Relaxed structures from a DFT study of the gas-phase ligand exchange AlH(CH3)2 + SiCl4 → AlH(CH3)Cl + SiCl3CH3

They can include metastable forms and fragments. Learned potentials proposed many of the starting structures.

The products' complex (1 Al, 2 C, 4 Cl, 7 H and 1 Si atoms, singlet), relaxed in ωB97X-D3(BJ):
15
pbc="F F F"
Al -0.171 0.936 -1.229
C 1.694 -1.547 0.809
H 2.429 -2.058 1.451
H 1.434 -2.203 -0.035
H 2.135 -0.617 0.423
C -1.758 1.865 -1.846
H -2.207 2.478 -1.047
H -1.508 2.548 -2.676
H -2.527 1.168 -2.218
H 0.493 -0.3 -1.96
Cl -1.324 -0.402 0.61
Si 0.206 -1.18 1.808
Cl -0.602 -2.863 2.601
Cl 1.177 2.016 0.024
Cl 0.529 0.157 3.283
